Relaxed point defects in BSe3W (P-3m1)

Each is one defect in a periodic cell, named by the atoms that it adds and removes. Nearby atoms may have rearranged, and its site needn't be the most stable one. Unless it was free, the lattice is the bulk crystal's, which may come from another functional.

One interstitial W atom (B18Se54W19, charge -1, atomic moments summing to 0.7 μB), loosely relaxed in r2SCAN+rVV10:
91
Lattice="9.8509 0 0 4.9254 8.5311 0 0 0 20.2039" pbc="T T T"
W 1.523 0.92 0.377
B 1.882 2.959 0.661
B 8.19 8.263 0.718
B 4.907 2.832 0.847
B 9.818 5.682 0.784
B 11.525 8.504 0.846
B 9.327 0.07 0.906
B 8.197 2.819 0.857
B 13.086 5.641 0.857
B 6.562 5.69 0.866
Se 6.54 1.895 1.725
Se 4.925 4.729 1.736
Se 8.2 4.714 1.716
Se 11.407 4.671 1.663
Se 9.849 7.614 1.666
Se 3.318 2.123 1.906
Se 6.763 7.418 1.943
Se 13.012 7.41 1.922
Se 9.542 1.744 1.995
Se 1.634 0.941 5.172
Se 4.916 0.939 5.178
Se 8.189 0.932 5.187
Se 3.274 3.795 5.181
Se 6.561 3.785 5.176
Se 9.842 3.782 5.179
Se 4.916 6.629 5.179
Se 8.206 6.625 5.183
Se 11.476 6.623 5.179
W 3.27 1.888 6.844
W 9.834 1.879 6.845
W 4.914 4.731 6.848
W 8.196 4.726 6.85
W 6.556 7.572 6.846
W 6.552 1.884 6.851
W 11.478 4.729 6.853
W 9.837 7.572 6.853
W 13.115 7.567 6.85
Se 1.635 0.941 8.511
Se 4.915 0.945 8.517
Se 8.2 0.937 8.518
Se 3.28 3.786 8.517
Se 6.557 3.784 8.516
Se 9.842 3.779 8.514
Se 4.919 6.631 8.515
Se 8.2 6.627 8.515
Se 11.483 6.627 8.52
Se 3.324 1.918 11.736
Se 6.611 1.916 11.738
Se 9.892 1.916 11.742
Se 4.968 4.764 11.74
Se 8.251 4.759 11.736
Se 11.537 4.761 11.743
Se 6.611 7.605 11.74
Se 9.893 7.604 11.742
Se 13.175 7.606 11.739
W 1.694 0.975 13.406
W 4.971 0.977 13.403
W 8.255 0.97 13.409
W 3.334 3.815 13.405
W 6.616 3.817 13.404
W 9.897 3.818 13.407
W 4.97 6.666 13.406
W 8.256 6.656 13.407
W 11.542 6.663 13.41
Se 3.331 1.92 15.072
Se 6.608 1.919 15.073
Se 9.895 1.917 15.073
Se 4.971 4.765 15.073
Se 8.25 4.756 15.074
Se 11.539 4.759 15.077
Se 6.61 7.603 15.073
Se 9.889 7.609 15.076
Se 13.176 7.604 15.082
Se 1.834 1.019 18.101
Se 8.179 6.568 18.343
Se 8.174 0.993 18.374
Se 9.86 3.783 18.412
Se 3.368 3.854 18.36
Se 11.499 6.635 18.442
Se 4.958 0.91 18.478
Se 6.563 3.802 18.496
Se 4.883 6.715 18.556
B 1.75 2.877 19.167
B 8.223 8.459 19.211
B 9.835 5.685 19.308
B 6.615 0.011 19.361
B 4.92 2.832 19.365
B 8.226 2.827 19.371
B 3.287 5.686 19.375
B 6.538 5.716 19.387
B 9.524 0.002 19.527

One interstitial W atom (B18Se54W19, charge -3, atomic moments summing to 0.9 μB), loosely relaxed in r2SCAN+rVV10:
91
Lattice="9.8509 0 0 4.9254 8.5311 0 0 0 20.2039" pbc="T T T"
B 0.003 0.004 0.842
B 3.287 0.005 0.84
B 6.569 0.004 0.842
B 1.646 2.848 0.839
B 4.928 2.848 0.839
B 8.212 2.845 0.843
B 3.286 5.691 0.841
B 6.569 5.693 0.843
B 9.854 5.691 0.838
Se 8.215 4.745 1.748
Se 3.289 1.902 1.75
Se 6.57 1.9 1.755
Se 9.858 1.901 1.754
Se 4.929 4.744 1.755
Se 11.497 4.744 1.751
Se 6.573 7.59 1.754
Se 9.855 7.587 1.751
Se 13.139 7.588 1.752
Se 8.195 0.936 4.937
Se 6.596 3.81 4.894
Se 9.837 3.789 4.932
Se 4.912 6.628 4.943
Se 8.199 6.634 4.946
Se 1.655 0.954 4.97
Se 4.893 0.955 4.968
Se 3.274 3.752 4.973
Se 11.475 6.626 4.96
W 9.821 1.912 6.591
W 6.552 1.955 6.571
W 4.966 4.692 6.577
W 8.2 4.736 6.611
W 11.46 4.713 6.606
W 6.559 7.556 6.604
W 9.823 7.57 6.614
W 13.113 7.566 6.619
W 3.267 1.872 6.658
Se 8.176 0.962 8.247
Se 6.571 3.794 8.3
Se 9.837 3.786 8.295
Se 4.917 6.595 8.257
Se 8.198 6.629 8.3
Se 11.479 6.618 8.28
Se 1.429 0.848 8.415
Se 5.052 0.92 8.386
Se 3.303 3.875 8.368
W 3.257 1.864 9.585
Se 3.286 1.892 11.929
Se 6.562 1.898 11.878
Se 9.883 1.882 11.868
Se 4.924 4.739 11.877
Se 11.515 4.745 11.876
Se 8.233 4.76 11.908
Se 6.567 7.623 11.869
Se 9.867 7.609 11.875
Se 13.14 7.592 11.897
W 1.599 0.927 13.61
W 4.986 0.919 13.601
W 8.223 0.987 13.563
W 6.566 3.793 13.555
W 9.905 3.764 13.561
W 3.287 3.863 13.597
W 4.959 6.635 13.563
W 11.484 6.635 13.571
W 8.213 6.709 13.561
Se 3.292 1.905 15.225
Se 6.592 1.923 15.248
Se 4.959 4.752 15.244
Se 8.227 4.755 15.189
Se 13.142 7.592 15.214
Se 9.838 1.902 15.266
Se 11.485 4.76 15.253
Se 6.561 7.575 15.265
Se 9.865 7.572 15.257
Se 1.635 0.942 18.459
Se 4.919 0.943 18.458
Se 8.201 0.94 18.459
Se 3.277 3.787 18.457
Se 6.562 3.788 18.459
Se 9.841 3.785 18.458
Se 4.916 6.631 18.459
Se 8.2 6.629 18.458
Se 11.486 6.63 18.458
B 4.921 2.841 19.37
B 8.203 2.838 19.372
B 11.488 2.84 19.37
B 6.56 5.684 19.372
B 9.845 5.683 19.368
B 13.129 5.683 19.372
B 8.204 8.527 19.371
B 11.486 8.527 19.372
B 14.772 8.528 19.372

One interstitial B atom (B19Se54W18, charge +1), loosely relaxed in r2SCAN+rVV10:
91
Lattice="9.8509 0 0 4.9254 8.5311 0 0 0 20.2039" pbc="T T T"
B 0.005 0.002 0.845
B 3.287 0.002 0.848
B 6.572 0 0.847
B 1.647 2.844 0.847
B 8.214 2.843 0.845
B 3.29 5.689 0.844
B 6.57 5.689 0.844
B 9.855 5.689 0.842
B 4.931 2.842 0.853
Se 8.213 4.743 1.75
Se 3.289 1.897 1.764
Se 6.577 1.895 1.762
Se 9.858 1.899 1.757
Se 4.932 4.74 1.758
Se 11.5 4.744 1.751
Se 6.572 7.586 1.757
Se 9.857 7.584 1.755
Se 13.143 7.585 1.757
Se 9.851 3.957 5.01
Se 4.931 0.94 5.139
Se 6.601 3.745 5.147
Se 4.929 6.482 5.099
Se 8.204 6.655 5.129
Se 11.491 6.652 5.102
Se 1.586 0.945 5.181
Se 8.288 0.931 5.208
Se 3.253 3.749 5.153
W 3.27 1.86 6.81
W 6.574 1.865 6.813
W 9.855 2.313 6.81
W 4.924 4.652 6.815
W 8.241 4.765 6.813
W 11.449 4.781 6.812
W 6.519 7.445 6.82
W 13.14 7.399 6.821
W 9.859 7.582 6.812
B 9.768 0.336 6.923
Se 8.276 0.94 8.447
Se 1.585 0.949 8.457
Se 4.928 0.94 8.483
Se 3.251 3.746 8.473
Se 6.602 3.746 8.481
Se 4.929 6.468 8.543
Se 11.486 6.646 8.521
Se 8.208 6.651 8.5
Se 9.853 3.965 8.614
Se 3.287 1.892 11.73
Se 6.575 1.891 11.73
Se 9.856 1.897 11.735
Se 4.931 4.731 11.735
Se 8.209 4.74 11.738
Se 11.499 4.739 11.739
Se 6.57 7.583 11.734
Se 9.854 7.581 11.733
Se 13.141 7.581 11.734
W 4.937 0.95 13.399
W 8.221 0.95 13.402
W 1.653 0.952 13.401
W 3.294 3.791 13.402
W 6.577 3.791 13.403
W 9.859 3.796 13.403
W 4.936 6.635 13.401
W 8.218 6.639 13.402
W 11.503 6.639 13.402
Se 3.289 1.893 15.069
Se 6.572 1.89 15.069
Se 9.856 1.894 15.07
Se 4.929 4.735 15.069
Se 8.214 4.74 15.07
Se 11.496 4.737 15.07
Se 6.571 7.582 15.069
Se 9.854 7.58 15.069
Se 13.14 7.58 15.069
Se 1.635 0.939 18.46
Se 4.919 0.94 18.463
Se 8.201 0.938 18.46
Se 3.279 3.782 18.463
Se 6.56 3.782 18.461
Se 9.845 3.781 18.46
Se 4.918 6.628 18.458
Se 8.202 6.628 18.46
Se 11.486 6.626 18.459
B 1.638 2.836 19.371
B 4.922 2.835 19.376
B 8.203 2.835 19.37
B 3.28 5.681 19.369
B 6.56 5.681 19.368
B 9.846 5.679 19.367
B 8.204 8.525 19.372
B 11.488 8.523 19.371
B 14.771 8.525 19.37

One interstitial B atom (B19Se54W18, charge +3), loosely relaxed in r2SCAN+rVV10:
91
Lattice="9.8509 0 0 4.9254 8.5311 0 0 0 20.2039" pbc="T T T"
B 0.005 0.004 0.846
B 3.29 0.006 0.847
B 6.574 0.004 0.846
B 1.649 2.849 0.847
B 8.216 2.848 0.846
B 4.934 2.85 0.848
B 3.289 5.694 0.846
B 6.574 5.693 0.846
B 9.857 5.692 0.844
Se 3.293 1.903 1.753
Se 6.575 1.902 1.753
Se 9.86 1.902 1.751
Se 4.933 4.747 1.753
Se 8.217 4.745 1.75
Se 11.499 4.746 1.751
Se 6.576 7.591 1.751
Se 9.858 7.588 1.75
Se 13.142 7.589 1.756
Se 4.911 0.946 5.218
Se 1.646 0.95 5.218
Se 8.201 0.957 5.22
Se 3.275 3.784 5.217
Se 6.56 3.788 5.193
Se 9.845 3.784 5.187
Se 4.93 6.624 5.219
Se 8.201 6.631 5.185
Se 11.469 6.621 5.208
W 3.276 1.893 6.867
W 6.541 1.927 6.887
W 9.854 1.927 6.884
W 4.94 4.701 6.887
W 8.201 4.734 6.878
W 11.452 4.705 6.882
W 6.597 7.567 6.883
W 9.8 7.564 6.881
W 13.115 7.57 6.872
Se 8.204 0.951 8.521
Se 4.927 6.629 8.523
Se 11.474 6.625 8.539
Se 1.591 0.918 8.632
Se 4.974 0.905 8.648
Se 6.583 3.8 8.564
Se 9.825 3.8 8.566
Se 8.203 6.608 8.567
Se 3.272 3.86 8.65
B 3.285 1.898 9.3
Se 3.289 1.904 11.622
Se 11.475 4.759 11.648
Se 6.569 7.565 11.649
Se 9.856 7.564 11.647
Se 6.588 1.911 11.657
Se 9.833 1.911 11.652
Se 8.211 4.744 11.667
Se 4.946 4.755 11.656
Se 13.138 7.59 11.659
W 4.941 0.946 13.292
W 1.641 0.951 13.287
W 8.217 0.96 13.325
W 3.287 3.815 13.292
W 6.574 3.801 13.329
W 9.863 3.801 13.326
W 4.937 6.644 13.323
W 8.22 6.648 13.325
W 11.502 6.646 13.324
Se 3.285 1.901 14.947
Se 6.558 1.893 14.986
Se 9.867 1.894 14.983
Se 4.916 4.739 14.987
Se 8.212 4.745 14.999
Se 11.506 4.739 14.989
Se 6.571 7.601 14.984
Se 9.854 7.601 14.99
Se 13.136 7.586 14.996
Se 1.635 0.943 18.46
Se 4.92 0.944 18.459
Se 8.203 0.942 18.461
Se 3.279 3.787 18.458
Se 6.561 3.786 18.461
Se 9.845 3.785 18.461
Se 4.919 6.63 18.46
Se 8.202 6.632 18.462
Se 11.486 6.63 18.458
B 3.28 0 19.364
B 1.64 2.839 19.364
B 4.919 2.84 19.366
B 8.204 2.839 19.364
B 6.562 5.684 19.364
B 9.846 5.683 19.361
B 13.129 5.683 19.365
B 11.487 8.527 19.365
B 14.772 8.527 19.365

One interstitial B atom (B19Se54W18, charge -1), loosely relaxed in r2SCAN+rVV10:
91
Lattice="9.8509 0 0 4.9254 8.5311 0 0 0 20.2039" pbc="T T T"
B 0.068 0.103 0.592
B 3.124 0.162 0.591
B 6.532 0.054 0.689
B 4.87 2.891 0.696
B 8.205 2.873 0.697
B 11.462 2.954 0.696
B 9.804 5.774 0.737
B 13.111 5.772 0.731
B 6.534 5.752 0.989
B 6.525 8.145 1.094
Se 6.541 1.945 1.601
Se 3.24 1.98 1.576
Se 9.853 1.959 1.588
Se 8.229 4.697 1.647
Se 11.46 4.84 1.627
Se 9.751 7.69 1.578
Se 13.166 7.679 1.576
Se 4.848 4.721 1.653
Se 6.607 7.049 2.668
Se 1.685 0.874 5.245
Se 4.969 0.877 5.245
Se 8.25 0.88 5.244
Se 3.319 3.727 5.246
Se 6.61 3.739 5.247
Se 9.892 3.725 5.245
Se 4.926 6.558 5.29
Se 8.284 6.556 5.292
Se 11.533 6.579 5.251
W 3.318 1.822 6.915
W 6.606 1.832 6.914
W 9.89 1.825 6.914
W 4.952 4.661 6.932
W 8.253 4.662 6.934
W 11.526 4.671 6.919
W 6.6 7.504 6.923
W 9.897 7.519 6.939
W 13.156 7.521 6.939
Se 1.683 0.879 8.582
Se 4.97 0.897 8.589
Se 8.253 0.897 8.589
Se 3.313 3.72 8.588
Se 6.607 3.725 8.59
Se 9.898 3.719 8.59
Se 4.959 6.569 8.596
Se 8.251 6.571 8.597
Se 11.53 6.565 8.601
Se 4.935 4.753 11.75
Se 3.295 1.91 11.753
Se 6.578 1.909 11.751
Se 9.862 1.91 11.752
Se 8.221 4.755 11.751
Se 11.505 4.755 11.756
Se 6.578 7.598 11.752
Se 9.863 7.598 11.755
Se 13.144 7.597 11.754
W 1.656 0.968 13.419
W 4.942 0.967 13.419
W 8.225 0.968 13.419
W 3.3 3.812 13.419
W 6.582 3.813 13.414
W 9.866 3.812 13.418
W 4.942 6.654 13.419
W 8.225 6.656 13.419
W 11.508 6.656 13.423
Se 3.294 1.912 15.083
Se 6.579 1.918 15.082
Se 9.86 1.914 15.085
Se 4.938 4.755 15.087
Se 8.217 4.755 15.086
Se 11.503 4.753 15.089
Se 6.578 7.601 15.088
Se 9.858 7.599 15.092
Se 13.147 7.599 15.09
Se 1.594 1.083 18.235
Se 4.926 1.062 18.246
Se 8.127 1.053 18.248
Se 3.253 3.887 18.323
Se 9.799 3.889 18.329
Se 11.449 6.707 18.342
Se 4.908 6.718 18.378
Se 8.148 6.734 18.383
Se 6.536 3.966 18.456
B 9.776 0.148 19.138
B 3.272 0.163 19.137
B 6.524 0.089 19.211
B 4.895 2.927 19.229
B 8.172 2.91 19.234
B 11.453 2.943 19.215
B 9.801 5.774 19.263
B 13.104 5.771 19.257
B 6.533 5.89 19.457

One interstitial B atom (B19Se54W18, charge -2, atomic moments summing to 0.7 μB), loosely relaxed in r2SCAN+rVV10:
91
Lattice="9.8509 0 0 4.9254 8.5311 0 0 0 20.2039" pbc="T T T"
B 2.589 0.45 0.587
B 0.723 0.459 0.592
B 4.934 2.865 0.983
B 8.222 2.872 0.983
B 6.566 5.708 0.965
B 11.506 8.505 1.029
B 9.884 5.798 1.063
B 13.109 5.797 1.077
B 11.499 3.131 1.171
Se 3.258 1.941 1.848
Se 6.562 7.601 1.809
Se 6.583 1.917 1.882
Se 9.904 1.954 1.85
Se 4.93 4.769 1.888
Se 8.216 4.781 1.883
Se 9.843 7.672 1.854
Se 13.136 7.66 1.908
Se 11.498 4.904 2.071
Se 1.636 0.923 5.119
Se 4.92 0.921 5.112
Se 8.205 0.923 5.115
Se 3.276 3.768 5.119
Se 6.56 3.768 5.122
Se 9.842 3.767 5.121
Se 4.919 6.616 5.111
Se 8.204 6.616 5.115
Se 11.486 6.622 5.12
W 3.275 1.865 6.786
W 6.556 1.864 6.783
W 9.84 1.867 6.788
W 4.912 4.715 6.783
W 8.198 4.714 6.784
W 11.48 4.716 6.784
W 6.555 7.554 6.787
W 9.84 7.557 6.787
W 13.125 7.555 6.785
Se 3.275 3.769 8.447
Se 6.56 3.767 8.446
Se 9.843 3.771 8.448
Se 8.203 6.61 8.45
Se 1.637 0.922 8.451
Se 4.921 0.923 8.451
Se 8.203 0.923 8.45
Se 4.918 6.61 8.45
Se 11.487 6.611 8.452
Se 3.291 1.832 11.637
Se 6.574 1.841 11.649
Se 9.852 1.832 11.636
Se 4.923 4.67 11.629
Se 8.215 4.672 11.63
Se 11.495 4.681 11.649
Se 6.571 7.522 11.633
Se 9.857 7.527 11.631
Se 13.133 7.52 11.632
W 1.652 0.897 13.305
W 4.932 0.885 13.308
W 8.225 0.879 13.308
W 3.298 3.73 13.307
W 9.851 3.729 13.307
W 6.573 3.75 13.31
W 4.919 6.563 13.292
W 8.233 6.565 13.292
W 11.498 6.59 13.312
Se 6.572 7.491 14.931
Se 3.296 1.833 14.976
Se 6.572 1.838 14.978
Se 9.847 1.832 14.976
Se 4.921 4.679 14.987
Se 8.215 4.677 14.984
Se 11.493 4.677 14.981
Se 9.844 7.525 14.988
Se 13.144 7.516 14.987
Se 1.652 0.542 17.657
Se 4.938 0.986 18.569
Se 8.208 0.984 18.578
Se 6.569 3.8 18.582
Se 4.882 6.614 18.63
Se 8.25 6.603 18.628
Se 11.493 6.644 18.638
Se 3.252 3.815 18.677
Se 9.891 3.802 18.666
B 0.076 0.068 19.284
B 3.21 0.074 19.25
B 6.574 0.003 19.547
B 1.644 1.247 19.546
B 4.92 2.868 19.511
B 8.226 2.872 19.51
B 6.565 5.688 19.493
B 9.871 5.701 19.59
B 13.117 5.698 19.599
B 11.509 2.939 19.711

One interstitial Se atom (B18Se55W18, charge +2), loosely relaxed in r2SCAN+rVV10:
91
Lattice="9.8509 0 0 4.9254 8.5311 0 0 0 20.2039" pbc="T T T"
B 0.006 0.004 0.858
B 3.288 0.005 0.858
B 6.574 0.005 0.86
B 1.648 2.846 0.858
B 4.932 2.848 0.868
B 8.217 2.847 0.858
B 3.291 5.693 0.86
B 6.573 5.693 0.858
B 9.857 5.691 0.851
Se 3.29 1.9 1.771
Se 6.578 1.901 1.773
Se 9.86 1.901 1.768
Se 4.935 4.747 1.773
Se 8.217 4.745 1.76
Se 11.5 4.745 1.761
Se 6.575 7.59 1.768
Se 9.858 7.588 1.761
Se 13.143 7.59 1.769
Se 9.843 3.901 5.019
Se 8.294 6.576 5.015
Se 11.413 6.588 4.997
Se 1.735 1.009 5.109
Se 8.114 1.033 5.109
Se 3.267 3.804 5.146
Se 6.57 3.794 5.116
Se 4.946 6.511 5.109
Se 4.926 0.927 5.155
W 3.32 1.919 6.812
W 6.515 1.935 6.812
W 9.849 2.271 6.814
W 4.931 4.67 6.811
W 8.237 4.759 6.812
W 11.427 4.786 6.812
W 6.893 7.393 6.814
W 12.785 7.382 6.814
W 9.857 7.492 6.812
Se 14.755 8.514 6.834
Se 4.926 0.926 8.469
Se 1.742 1.013 8.524
Se 8.109 1.041 8.525
Se 3.268 3.802 8.477
Se 6.569 3.794 8.508
Se 4.948 6.5 8.524
Se 9.843 3.905 8.606
Se 8.297 6.575 8.61
Se 11.41 6.586 8.629
Se 3.287 1.898 11.715
Se 6.568 1.897 11.717
Se 9.854 1.897 11.721
Se 4.927 4.739 11.717
Se 8.21 4.74 11.728
Se 11.494 4.74 11.727
Se 6.57 7.587 11.72
Se 9.853 7.584 11.726
Se 13.138 7.585 11.72
W 1.652 0.956 13.383
W 4.932 0.956 13.384
W 8.216 0.956 13.383
W 3.293 3.796 13.384
W 6.573 3.796 13.385
W 9.858 3.796 13.387
W 4.934 6.64 13.383
W 8.215 6.642 13.387
W 11.502 6.643 13.386
Se 3.287 1.898 15.055
Se 6.569 1.896 15.054
Se 9.854 1.895 15.053
Se 4.927 4.741 15.054
Se 8.21 4.74 15.054
Se 11.495 4.741 15.053
Se 6.568 7.586 15.052
Se 9.853 7.584 15.053
Se 13.14 7.585 15.052
Se 1.636 0.942 18.471
Se 4.92 0.944 18.476
Se 8.203 0.941 18.471
Se 3.28 3.785 18.476
Se 6.561 3.785 18.476
Se 9.845 3.785 18.472
Se 4.92 6.629 18.472
Se 8.202 6.631 18.472
Se 11.49 6.631 18.474
B 1.639 2.838 19.38
B 4.922 2.839 19.387
B 8.205 2.837 19.38
B 3.283 5.683 19.382
B 6.562 5.683 19.38
B 9.847 5.683 19.375
B 8.204 8.528 19.381
B 11.49 8.529 19.382
B 14.772 8.527 19.38

One interstitial Se atom (B18Se55W18, charge -2), relaxed in r2SCAN+rVV10:
91
Lattice="9.8509 0 0 4.9254 8.5311 0 0 0 20.2039" pbc="T T T"
B 0.004 0.004 0.834
B 3.289 0.004 0.833
B 6.569 0.003 0.833
B 1.646 2.849 0.833
B 4.93 2.847 0.835
B 8.213 2.849 0.833
B 3.286 5.69 0.833
B 6.573 5.69 0.833
B 9.855 5.691 0.831
Se 3.29 1.901 1.735
Se 6.574 1.901 1.734
Se 9.857 1.903 1.732
Se 4.932 4.745 1.734
Se 8.218 4.746 1.734
Se 11.497 4.746 1.735
Se 6.576 7.587 1.732
Se 9.857 7.586 1.734
Se 13.139 7.588 1.733
Se 1.635 0.943 4.772
Se 4.924 0.922 4.765
Se 8.214 0.941 4.774
Se 3.263 3.802 4.766
Se 6.59 3.802 4.763
Se 9.849 3.797 4.804
Se 4.924 6.64 4.776
Se 8.216 6.628 4.807
Se 11.475 6.623 4.809
W 3.291 1.897 6.406
W 6.551 1.9 6.402
W 9.846 1.882 6.445
W 4.925 4.718 6.402
W 6.558 7.581 6.446
W 13.127 7.575 6.444
W 8.204 4.73 6.474
W 11.485 4.723 6.475
W 9.84 7.58 6.475
Se 1.671 0.963 8.094
Se 4.927 0.965 8.111
Se 8.182 0.957 8.096
Se 3.302 3.783 8.108
Se 6.549 3.779 8.104
Se 9.849 3.769 8.145
Se 4.922 6.608 8.097
Se 8.193 6.641 8.144
Se 11.503 6.639 8.143
Se 0.001 0.001 10.1
Se 3.273 1.89 12.058
Se 6.583 1.887 12.056
Se 9.853 1.922 12.104
Se 8.225 4.748 12.096
Se 11.473 4.747 12.091
Se 4.925 4.76 12.056
Se 6.594 7.572 12.105
Se 9.848 7.564 12.09
Se 13.105 7.567 12.106
W 4.935 0.949 13.726
W 3.289 3.806 13.726
W 6.57 3.798 13.727
W 8.215 0.95 13.755
W 1.648 0.954 13.757
W 9.851 3.812 13.799
W 4.929 6.646 13.756
W 8.226 6.628 13.798
W 11.484 6.633 13.795
Se 3.301 1.907 15.391
Se 6.558 1.902 15.396
Se 9.851 1.89 15.425
Se 4.925 4.732 15.397
Se 8.184 4.725 15.437
Se 11.512 4.728 15.435
Se 6.563 7.587 15.425
Se 9.85 7.606 15.435
Se 13.139 7.586 15.427
Se 1.635 0.942 18.469
Se 4.918 0.944 18.466
Se 8.199 0.942 18.469
Se 3.278 3.784 18.467
Se 6.558 3.784 18.467
Se 9.844 3.785 18.466
Se 4.918 6.627 18.47
Se 8.202 6.629 18.467
Se 11.485 6.629 18.465
B 4.92 2.839 19.37
B 8.203 2.839 19.368
B 11.489 2.84 19.368
B 6.563 5.681 19.368
B 9.846 5.682 19.365
B 13.129 5.681 19.368
B 8.205 8.527 19.368
B 11.486 8.526 19.368
B 14.771 8.526 19.368

One interstitial Se atom (B18Se55W18, charge +1, atomic moments summing to 0.8 μB), loosely relaxed in r2SCAN+rVV10:
91
Lattice="9.8509 0 0 4.9254 8.5311 0 0 0 20.2039" pbc="T T T"
B 0.007 0.005 0.832
B 3.288 0.007 0.831
B 6.576 0.005 0.831
B 1.649 2.846 0.83
B 4.933 2.85 0.838
B 8.217 2.845 0.83
B 3.291 5.694 0.831
B 6.572 5.695 0.83
B 9.856 5.692 0.822
Se 3.293 1.902 1.747
Se 6.578 1.901 1.746
Se 9.861 1.901 1.743
Se 4.934 4.749 1.746
Se 8.216 4.745 1.731
Se 11.5 4.745 1.732
Se 6.576 7.591 1.743
Se 9.859 7.588 1.732
Se 13.144 7.59 1.743
Se 9.838 3.865 5.012
Se 8.262 6.585 5.007
Se 11.436 6.599 4.98
Se 4.932 0.907 5.099
Se 3.257 3.815 5.092
Se 6.582 3.802 5.071
Se 1.674 0.969 5.177
Se 8.182 0.978 5.184
Se 4.935 6.598 5.186
W 3.339 1.929 6.753
W 6.502 1.941 6.756
W 9.851 2.246 6.831
W 4.931 4.656 6.757
W 8.24 4.758 6.791
W 11.423 4.786 6.787
W 6.875 7.405 6.828
W 12.802 7.391 6.811
W 9.856 7.485 6.787
Se 14.754 8.514 7.333
Se 4.929 0.925 8.418
Se 3.27 3.805 8.426
Se 6.57 3.794 8.462
Se 1.884 1.097 8.563
Se 7.962 1.128 8.584
Se 9.846 3.916 8.587
Se 4.951 6.328 8.588
Se 8.31 6.569 8.589
Se 11.399 6.579 8.6
Se 3.29 1.901 11.749
Se 9.852 1.898 11.742
Se 11.497 4.739 11.749
Se 6.57 7.585 11.741
Se 9.852 7.588 11.748
Se 13.135 7.585 11.741
Se 6.562 1.901 11.751
Se 4.927 4.734 11.751
Se 8.207 4.739 11.751
W 1.649 0.955 13.407
W 4.932 0.954 13.416
W 8.216 0.955 13.408
W 3.29 3.798 13.417
W 6.574 3.798 13.418
W 9.858 3.797 13.411
W 4.932 6.642 13.408
W 8.216 6.643 13.411
W 11.5 6.642 13.411
Se 3.283 1.896 15.081
Se 6.571 1.895 15.081
Se 9.853 1.895 15.076
Se 4.927 4.745 15.082
Se 8.213 4.742 15.082
Se 11.492 4.742 15.082
Se 6.568 7.586 15.076
Se 9.852 7.582 15.081
Se 13.138 7.586 15.076
Se 1.637 0.942 18.445
Se 4.922 0.946 18.45
Se 8.205 0.941 18.445
Se 3.281 3.786 18.449
Se 6.562 3.787 18.449
Se 9.846 3.784 18.444
Se 4.919 6.632 18.445
Se 8.202 6.632 18.444
Se 11.489 6.631 18.442
B 9.847 5.683 19.347
B 1.64 2.838 19.355
B 4.924 2.841 19.362
B 8.206 2.837 19.355
B 3.281 5.685 19.355
B 6.562 5.685 19.355
B 4.923 8.528 19.356
B 8.206 8.529 19.355
B 11.491 8.528 19.355

One interstitial Se atom (B18Se55W18, charge -1, atomic moments summing to 0.8 μB), loosely relaxed in r2SCAN+rVV10:
91
Lattice="9.8509 0 0 4.9254 8.5311 0 0 0 20.2039" pbc="T T T"
B 0.003 0.003 0.834
B 3.288 0.002 0.834
B 6.569 0.003 0.832
B 1.645 2.848 0.834
B 4.928 2.846 0.836
B 8.212 2.848 0.833
B 3.286 5.69 0.833
B 6.571 5.69 0.833
B 9.855 5.691 0.83
Se 3.287 1.899 1.737
Se 6.571 1.899 1.736
Se 9.855 1.901 1.735
Se 4.93 4.743 1.736
Se 8.216 4.745 1.735
Se 11.496 4.745 1.736
Se 6.573 7.586 1.735
Se 9.856 7.585 1.736
Se 13.137 7.586 1.734
Se 1.581 0.906 4.825
Se 4.862 0.889 4.807
Se 8.158 0.908 4.806
Se 3.211 3.75 4.805
Se 6.548 3.767 4.79
Se 9.807 3.763 4.839
Se 4.876 6.596 4.802
Se 8.171 6.595 4.842
Se 11.427 6.59 4.842
W 6.488 1.869 6.431
W 4.875 4.666 6.429
W 3.233 1.855 6.468
W 9.778 1.854 6.483
W 8.162 4.696 6.506
W 11.438 4.691 6.512
W 6.507 7.523 6.483
W 9.793 7.543 6.514
W 13.08 7.536 6.473
Se 1.594 0.909 8.133
Se 8.105 0.927 8.104
Se 3.254 3.748 8.148
Se 6.504 3.744 8.135
Se 4.866 6.534 8.104
Se 4.881 0.925 8.153
Se 9.803 3.741 8.181
Se 8.148 6.599 8.182
Se 11.457 6.603 8.178
Se 0 0 10.1
Se 3.319 1.925 12.022
Se 6.627 1.928 12.019
Se 4.972 4.787 12.02
Se 9.893 7.601 12.048
Se 9.909 1.996 12.098
Se 8.269 4.784 12.067
Se 11.521 4.78 12.052
Se 6.669 7.602 12.097
Se 13.182 7.621 12.067
W 1.697 0.994 13.728
W 4.982 0.985 13.688
W 8.268 1.006 13.717
W 3.337 3.838 13.689
W 6.613 3.832 13.696
W 4.997 6.675 13.718
W 11.542 6.673 13.732
W 9.901 3.864 13.772
W 8.287 6.66 13.771
Se 3.349 1.94 15.359
Se 6.604 1.934 15.359
Se 9.9 1.934 15.398
Se 4.969 4.766 15.363
Se 8.227 4.762 15.411
Se 11.565 4.78 15.396
Se 6.617 7.622 15.396
Se 9.913 7.64 15.395
Se 13.194 7.623 15.375
Se 1.638 0.944 18.467
Se 4.92 0.945 18.465
Se 8.202 0.943 18.465
Se 3.279 3.786 18.465
Se 6.56 3.786 18.465
Se 9.846 3.787 18.464
Se 4.92 6.629 18.465
Se 8.204 6.631 18.464
Se 11.488 6.631 18.462
B 4.921 2.84 19.37
B 8.204 2.84 19.367
B 11.489 2.84 19.368
B 6.563 5.682 19.367
B 9.847 5.684 19.365
B 13.13 5.683 19.367
B 8.206 8.528 19.368
B 11.487 8.527 19.367
B 14.772 8.527 19.367
